Relaxed crystal structures

Na3SbTe3 (P213), relaxed in r2SCANh:
{"group": "P2_13", "cell": {"a": 9.644}, "sites": [["Na", "4a", 0.0671, 0.0671, 0.0671], ["Na", "4a", 0.5759, 0.5759, 0.5759], ["Na", "4a", 0.8407, 0.8407, 0.8407], ["Sb", "4a", 0.2855, 0.2855, 0.2855], ["Te", "12b", 0.0101, 0.248, 0.3668]]}

FeSbTe (P21/c), relaxed in r2SCAN+rVV10:
{"group": "P2_1/c", "cell": {"a": 6.461, "b": 6.329, "c": 6.489, "beta": 114.48}, "sites": [["Fe", "4e", 0.2232, -0.0016, 0.21], ["Sb", "4e", 0.3612, 0.1438, 0.6203], ["Te", "4e", 0.1503, 0.639, 0.3283]]}

Tl2BiSbTe4 (P2/m), relaxed in r2SCAN+rVV10:
{"group": "P2/m", "cell": {"a": 7.76, "b": 4.48, "c": 8.24, "beta": 108.25}, "sites": [["Tl", "1a", 0, 0, 0], ["Tl", "1e", 0.5, 0.5, 0], ["Bi", "1f", 0, 0.5, 0.5], ["Sb", "1g", 0.5, 0, 0.5], ["Te", "2m", 0.2461, 0, 0.7246], ["Te", "2n", 0.2642, 0.5, 0.2782]]}
